Relaxed surfaces of Bi2TeO5 (Aem2)

Miller indices refer to the conventional cell with roughly a = 11.6 Å, b = 16.5 Å, c = 5.5 Å. A slab's termination, or an adsorbate's site, needn't be the most stable one. Unless it was free, the lattice is the bulk crystal's, which may come from another functional.

A (100) slab with H added as an adsorbate (8 Bi, 1 H, 20 O and 4 Te atoms, net moment 1 μB), relaxed in r2SCAN+rVV10 with the first 22 atoms held:
33
Lattice="5.4971 0 0 2.7486 8.2209 0 0 0 24.4685" pbc="T T F"
O 1.628 2.418 6.073
O 7.125 5.803 6.073
Bi 5.748 4.11 6.637
Te 2.982 1.325 6.748
Te 2.982 6.895 6.748
O 4.079 2.586 7.586
O 4.079 5.635 7.586
O 2.123 0.669 8.261
O 7.621 7.552 8.261
O 6.399 4.11 8.57
Bi 2.846 4.11 9.586
Bi 5.733 1.401 9.729
Bi 5.733 6.82 9.729
O 1.798 2.641 10.756
O 7.295 5.579 10.756
O 1.348 0 10.984
O 4.096 0 10.984
O 4.547 2.641 11.213
O 4.547 5.579 11.213
Bi 2.985 1.401 12.24
Bi 2.985 6.82 12.24
Bi 5.595 4.11 12.382
O 3.659 4.105 13.427
O 5.2 7.343 13.397
O 5.215 0.814 13.503
O 6.829 5.508 14.654
O 1.022 2.9 14.815
H 6.152 4.894 14.986
Te 5.603 1.32 15.26
Te 5.491 7.328 15.252
Bi 3.044 4.122 15.392
O 3.906 2.022 15.652
O 4.409 5.912 15.845

A (100) slab with H added as an adsorbate (8 Bi, 1 H, 20 O and 4 Te atoms, net moment 1 μB), relaxed in r2SCAN+rVV10 with the first 22 atoms held:
33
Lattice="5.4971 0 0 2.7486 8.2209 0 0 0 24.4685" pbc="T T F"
O 1.628 2.418 6.073
O 7.125 5.803 6.073
Bi 5.748 4.11 6.637
Te 2.982 1.325 6.748
Te 2.982 6.895 6.748
O 4.079 2.586 7.586
O 4.079 5.635 7.586
O 2.123 0.669 8.261
O 7.621 7.552 8.261
O 6.399 4.11 8.57
Bi 2.846 4.11 9.586
Bi 5.733 1.401 9.729
Bi 5.733 6.82 9.729
O 1.798 2.641 10.756
O 7.295 5.579 10.756
O 1.348 0 10.984
O 4.096 0 10.984
O 4.547 2.641 11.213
O 4.547 5.579 11.213
Bi 2.985 1.401 12.24
Bi 2.985 6.82 12.24
Bi 5.595 4.11 12.382
O 3.639 4.077 13.412
O 5.106 7.382 13.357
O 4.953 0.572 13.884
O 6.811 5.617 14.398
O 1.261 2.676 14.472
Te 5.724 7.02 15.077
Te 0.537 1.154 15.295
Bi 2.908 4.257 15.308
O 4.301 5.992 15.748
O 4.134 2.33 15.951
H 4.224 2.345 16.913

A (100) slab (8 Bi, 20 O and 4 Te atoms), relaxed in r2SCAN+rVV10 with the first 22 atoms held:
32
Lattice="5.4971 0 0 2.7486 8.2209 0 0 0 24.4685" pbc="T T F"
O 1.628 2.418 6.073
O 7.125 5.803 6.073
Bi 5.748 4.11 6.637
Te 2.982 1.325 6.748
Te 2.982 6.895 6.748
O 4.079 2.586 7.586
O 4.079 5.635 7.586
O 2.123 0.669 8.261
O 7.621 7.552 8.261
O 6.399 4.11 8.57
Bi 2.846 4.11 9.586
Bi 5.733 1.401 9.729
Bi 5.733 6.82 9.729
O 1.798 2.641 10.756
O 7.295 5.579 10.756
O 1.348 0 10.984
O 4.096 0 10.984
O 4.547 2.641 11.213
O 4.547 5.579 11.213
Bi 2.985 1.401 12.24
Bi 2.985 6.82 12.24
Bi 5.595 4.11 12.382
O 3.648 4.13 13.396
O 4.858 0.673 13.729
O 4.876 7.555 13.696
O 1.341 2.582 14.368
O 6.823 5.636 14.39
Te 5.738 1.338 15.227
Te 5.726 6.904 15.216
Bi 2.996 4.122 15.33
O 4.402 2.449 15.902
O 4.36 5.823 15.884

A (100) slab (8 Bi, 20 O and 4 Te atoms), relaxed in HSE06+D4 with the first 22 atoms held:
32
Lattice="5.4971 0 0 2.7486 8.2209 0 0 0 24.4685" pbc="T T F"
O 1.628 2.418 6.073
O 7.125 5.803 6.073
Bi 5.748 4.11 6.637
Te 2.982 1.325 6.748
Te 2.982 6.895 6.748
O 4.079 2.586 7.586
O 4.079 5.635 7.586
O 2.123 0.669 8.261
O 7.621 7.552 8.261
O 6.399 4.11 8.57
Bi 2.846 4.11 9.586
Bi 5.733 1.401 9.729
Bi 5.733 6.82 9.729
O 1.798 2.641 10.756
O 7.295 5.579 10.756
O 1.348 0 10.984
O 4.096 0 10.984
O 4.547 2.641 11.213
O 4.547 5.579 11.213
Bi 2.985 1.401 12.24
Bi 2.985 6.82 12.24
Bi 5.595 4.11 12.382
O 3.678 4.11 13.406
O 4.825 0.659 13.739
O 4.825 7.562 13.739
O 1.313 2.564 14.358
O 6.81 5.657 14.358
Te 5.713 1.335 15.21
Te 5.713 6.886 15.21
Bi 3.017 4.11 15.316
O 4.388 2.448 15.891
O 4.388 5.773 15.891

A (100) slab with H added as an adsorbate (8 Bi, 1 H, 20 O and 4 Te atoms, net moment 1 μB), relaxed in HSE06+D4 with the first 22 atoms held:
33
Lattice="5.4971 0 0 2.7486 8.2209 0 0 0 24.4685" pbc="T T F"
O 1.628 2.418 6.073
O 7.125 5.803 6.073
Bi 5.748 4.11 6.637
Te 2.982 1.325 6.748
Te 2.982 6.895 6.748
O 4.079 2.586 7.586
O 4.079 5.635 7.586
O 2.123 0.669 8.261
O 7.621 7.552 8.261
O 6.399 4.11 8.57
Bi 2.846 4.11 9.586
Bi 5.733 1.401 9.729
Bi 5.733 6.82 9.729
O 1.798 2.641 10.756
O 7.295 5.579 10.756
O 1.348 0 10.984
O 4.096 0 10.984
O 4.547 2.641 11.213
O 4.547 5.579 11.213
Bi 2.985 1.401 12.24
Bi 2.985 6.82 12.24
Bi 5.595 4.11 12.382
O 3.671 4.084 13.425
O 5.048 7.415 13.399
O 4.906 0.562 13.92
O 1.286 2.629 14.431
O 6.811 5.646 14.382
Te 5.713 7.001 15.074
Te 0.529 1.152 15.28
Bi 2.924 4.257 15.296
O 4.318 5.958 15.75
O 4.188 2.435 15.983
H 4.288 2.447 16.94

A (100) slab with CO added as an adsorbate (16 Bi, 1 C, 41 O and 8 Te atoms), relaxed in r2SCAN+rVV10 with the first 34 atoms held:
66
Lattice="2.7486 8.2209 0 -10.9943 0 0 0 0 24.4685" pbc="T T F"
O -9.367 2.418 6.073
O -3.869 2.418 6.073
O -3.869 5.803 6.073
O 1.628 5.803 6.073
Bi -5.247 4.11 6.637
Bi 0.25 4.11 6.637
Te -8.012 1.325 6.748
Te -2.515 1.325 6.748
Te -8.012 6.895 6.748
Te -2.515 6.895 6.748
O -6.915 2.586 7.586
O -1.418 2.586 7.586
O -6.915 5.635 7.586
O -1.418 5.635 7.586
O -8.871 0.669 8.261
O -3.374 0.669 8.261
O -3.374 7.552 8.261
O 2.123 7.552 8.261
O -4.595 4.11 8.57
O 0.902 4.11 8.57
Bi -8.148 4.11 9.586
Bi -2.651 4.11 9.586
Bi -5.261 1.401 9.729
Bi 0.236 1.401 9.729
Bi -5.261 6.82 9.729
Bi 0.236 6.82 9.729
O -9.196 2.641 10.756
O -3.699 2.641 10.756
O -3.699 5.579 10.756
O 1.798 5.579 10.756
O -9.647 0 10.984
O -6.898 0 10.984
O -4.149 0 10.984
O -1.401 0 10.984
O -6.449 2.641 11.209
O -0.951 2.641 11.214
O -6.45 5.58 11.21
O -0.95 5.579 11.213
Bi -8.01 1.4 12.239
Bi -2.514 1.399 12.238
Bi -8.01 6.821 12.239
Bi -2.514 6.822 12.238
Bi -5.407 4.11 12.382
Bi 0.096 4.11 12.384
O -7.346 4.108 13.394
O -1.852 4.108 13.398
O -6.117 0.671 13.703
O -0.625 0.667 13.713
O -0.627 7.549 13.717
O -6.119 7.552 13.708
O -9.674 2.592 14.393
O -4.17 2.588 14.384
O -4.163 5.639 14.383
O 1.328 5.631 14.389
Te -5.262 1.321 15.221
Te 0.227 1.327 15.227
Te -5.261 6.9 15.223
Te 0.232 6.89 15.229
Bi -7.996 4.109 15.334
Bi -2.519 4.11 15.324
O -6.618 2.407 15.897
O -1.14 2.408 15.898
O -6.611 5.806 15.898
O -1.125 5.798 15.903
C 0.392 4.059 17.952
O -0.447 4.063 18.705

A (100) slab with CO added as an adsorbate (16 Bi, 1 C, 41 O and 8 Te atoms), relaxed in r2SCAN+rVV10 with the first 34 atoms held:
66
Lattice="2.7486 8.2209 0 -10.9943 0 0 0 0 24.4685" pbc="T T F"
O -9.367 2.418 6.073
O -3.869 2.418 6.073
O -3.869 5.803 6.073
O 1.628 5.803 6.073
Bi -5.247 4.11 6.637
Bi 0.25 4.11 6.637
Te -8.012 1.325 6.748
Te -2.515 1.325 6.748
Te -8.012 6.895 6.748
Te -2.515 6.895 6.748
O -6.915 2.586 7.586
O -1.418 2.586 7.586
O -6.915 5.635 7.586
O -1.418 5.635 7.586
O -8.871 0.669 8.261
O -3.374 0.669 8.261
O -3.374 7.552 8.261
O 2.123 7.552 8.261
O -4.595 4.11 8.57
O 0.902 4.11 8.57
Bi -8.148 4.11 9.586
Bi -2.651 4.11 9.586
Bi -5.261 1.401 9.729
Bi 0.236 1.401 9.729
Bi -5.261 6.82 9.729
Bi 0.236 6.82 9.729
O -9.196 2.641 10.756
O -3.699 2.641 10.756
O -3.699 5.579 10.756
O 1.798 5.579 10.756
O -9.647 0 10.984
O -6.898 0 10.984
O -4.149 0 10.984
O -1.401 0 10.984
O -1.006 5.507 11.116
O -6.451 2.646 11.208
O -0.953 2.636 11.216
O -6.448 5.59 11.245
Bi -2.512 1.398 12.246
Bi -2.505 6.824 12.234
Bi -8.033 6.857 12.227
Bi -7.98 1.415 12.252
Bi -5.369 4.106 12.376
Bi 0.032 4.133 12.37
O -1.913 4.005 13.348
O -0.295 7.099 13.414
O -7.289 4 13.46
O -6.072 0.629 13.625
O -0.533 0.781 13.591
O -6.177 7.565 13.803
O -4.124 5.676 14.309
O -4.163 2.605 14.361
O -9.67 2.667 14.522
O 1.674 5.715 14.714
Te -5.31 1.328 15.235
Te 0.215 1.322 15.204
Te -5.212 6.88 15.231
Te 0.231 6.88 15.182
Bi -2.546 4.029 15.293
Bi -7.975 4.14 15.365
O -0.991 5.633 15.794
O -1.216 2.326 15.864
O -6.447 5.689 15.973
O -8.533 1.731 17.838
C -7.584 1.138 18.16
O -6.649 0.542 18.498

A (100) slab (16 Bi, 40 O and 8 Te atoms), relaxed in r2SCAN+rVV10 with the first 34 atoms held:
64
Lattice="2.7486 8.2209 0 -10.9943 0 0 0 0 24.4685" pbc="T T F"
O -9.367 2.418 6.073
O -3.869 2.418 6.073
O -3.869 5.803 6.073
O 1.628 5.803 6.073
Bi -5.247 4.11 6.637
Bi 0.25 4.11 6.637
Te -8.012 1.325 6.748
Te -2.515 1.325 6.748
Te -8.012 6.895 6.748
Te -2.515 6.895 6.748
O -6.915 2.586 7.586
O -1.418 2.586 7.586
O -6.915 5.635 7.586
O -1.418 5.635 7.586
O -8.871 0.669 8.261
O -3.374 0.669 8.261
O -3.374 7.552 8.261
O 2.123 7.552 8.261
O -4.595 4.11 8.57
O 0.902 4.11 8.57
Bi -8.148 4.11 9.586
Bi -2.651 4.11 9.586
Bi -5.261 1.401 9.729
Bi 0.236 1.401 9.729
Bi -5.261 6.82 9.729
Bi 0.236 6.82 9.729
O -9.196 2.641 10.756
O -3.699 2.641 10.756
O -3.699 5.579 10.756
O 1.798 5.579 10.756
O -9.647 0 10.984
O -6.898 0 10.984
O -4.149 0 10.984
O -1.401 0 10.984
O -6.451 2.643 11.213
O -0.953 2.644 11.211
O -6.448 5.58 11.21
O -0.951 5.58 11.211
Bi -8.011 1.398 12.239
Bi -2.514 1.399 12.239
Bi -8.011 6.821 12.24
Bi -2.513 6.821 12.24
Bi -5.403 4.111 12.382
Bi 0.095 4.111 12.382
O -7.347 4.127 13.398
O -1.848 4.121 13.398
O -6.122 0.671 13.707
O -0.623 0.673 13.705
O -6.125 7.553 13.712
O -0.628 7.555 13.712
O -9.664 2.589 14.382
O -4.168 2.589 14.381
O -4.167 5.639 14.381
O 1.328 5.637 14.382
Te -5.265 1.328 15.22
Te 0.232 1.328 15.22
Te -5.265 6.896 15.224
Te 0.232 6.896 15.224
Bi -7.998 4.114 15.331
Bi -2.501 4.114 15.331
O -6.621 2.42 15.891
O -1.124 2.419 15.892
O -6.616 5.802 15.9
O -1.12 5.803 15.9

A (100) slab with H added as an adsorbate (8 Bi, 1 H, 20 O and 4 Te atoms), relaxed in RPBE with the first 22 atoms held:
33
Lattice="5.4971 0 0 2.7486 8.2209 0 0 0 24.6242" pbc="T T F"
O 1.647 2.42 5.786
O 7.144 5.801 5.786
Bi 5.802 4.11 6.469
Te 2.951 1.3 6.61
Te 2.951 6.921 6.61
O 4.039 2.575 7.497
O 4.039 5.646 7.497
O 1.968 0.653 8.088
O 7.465 7.568 8.088
O 6.461 4.11 8.454
Bi 2.893 4.11 9.475
Bi 5.757 1.422 9.783
Bi 5.757 6.799 9.783
O 1.901 2.621 10.722
O 1.901 5.6 10.722
O 1.348 0 11.062
O 4.096 0 11.062
O 4.65 2.621 11.403
O 4.65 5.6 11.403
Bi 3.008 1.422 12.341
Bi 3.008 6.799 12.341
Bi 5.641 4.11 12.649
O 5.238 7.237 13.648
O 3.699 4.185 13.653
O 5.276 1.026 13.84
O 2.134 1.996 15.153
O 6.616 5.189 15.153
Te 5.477 7.211 15.537
Te 0.417 1.248 15.614
H 6.055 4.52 15.625
Bi 3.197 4.03 15.716
O 5.193 2.971 16.136
O 4.09 6.099 16.215

A (100) slab with H added as an adsorbate (8 Bi, 1 H, 20 O and 4 Te atoms, net moment 0.6 μB), relaxed in RPBE with the first 22 atoms held:
33
Lattice="5.4971 0 0 2.7486 8.2209 0 0 0 24.6242" pbc="T T F"
O 1.647 2.42 5.786
O 7.144 5.801 5.786
Bi 5.802 4.11 6.469
Te 2.951 1.3 6.61
Te 2.951 6.921 6.61
O 4.039 2.575 7.497
O 4.039 5.646 7.497
O 1.968 0.653 8.088
O 7.465 7.568 8.088
O 6.461 4.11 8.454
Bi 2.893 4.11 9.475
Bi 5.757 1.422 9.783
Bi 5.757 6.799 9.783
O 1.901 2.621 10.722
O 1.901 5.6 10.722
O 1.348 0 11.062
O 4.096 0 11.062
O 4.65 2.621 11.403
O 4.65 5.6 11.403
Bi 3.008 1.422 12.341
Bi 3.008 6.799 12.341
Bi 5.641 4.11 12.649
O 5.211 7.258 13.646
O 3.701 4.211 13.657
O 5.187 1 13.902
O 2.061 2.07 15.079
O 6.579 5.157 15.092
Te 5.473 7.223 15.531
Te 5.896 1.285 15.638
H 6.028 4.503 15.593
Bi 3.17 4.066 15.708
O 5.137 2.984 16.185
O 4.073 6.139 16.22

A (100) slab (8 Bi, 20 O and 4 Te atoms), relaxed in RPBE with the first 22 atoms held:
32
Lattice="5.4971 0 0 2.7486 8.2209 0 0 0 24.6242" pbc="T T F"
O 1.647 2.42 5.786
O 7.144 5.801 5.786
Bi 5.802 4.11 6.469
Te 2.951 1.3 6.61
Te 2.951 6.921 6.61
O 4.039 2.575 7.497
O 4.039 5.646 7.497
O 1.968 0.653 8.088
O 7.465 7.568 8.088
O 6.461 4.11 8.454
Bi 2.893 4.11 9.475
Bi 5.757 1.422 9.783
Bi 5.757 6.799 9.783
O 1.901 2.621 10.722
O 1.901 5.6 10.722
O 1.348 0 11.062
O 4.096 0 11.062
O 4.65 2.621 11.403
O 4.65 5.6 11.403
Bi 3.008 1.422 12.341
Bi 3.008 6.799 12.341
Bi 5.641 4.11 12.649
O 3.712 4.111 13.669
O 4.715 0.65 14.035
O 4.712 7.568 14.045
O 1.29 2.571 14.627
O 6.786 5.644 14.627
Te 5.697 1.297 15.513
Te 5.7 6.917 15.518
Bi 3.053 4.11 15.655
O 4.394 2.42 16.335
O 4.397 5.795 16.343
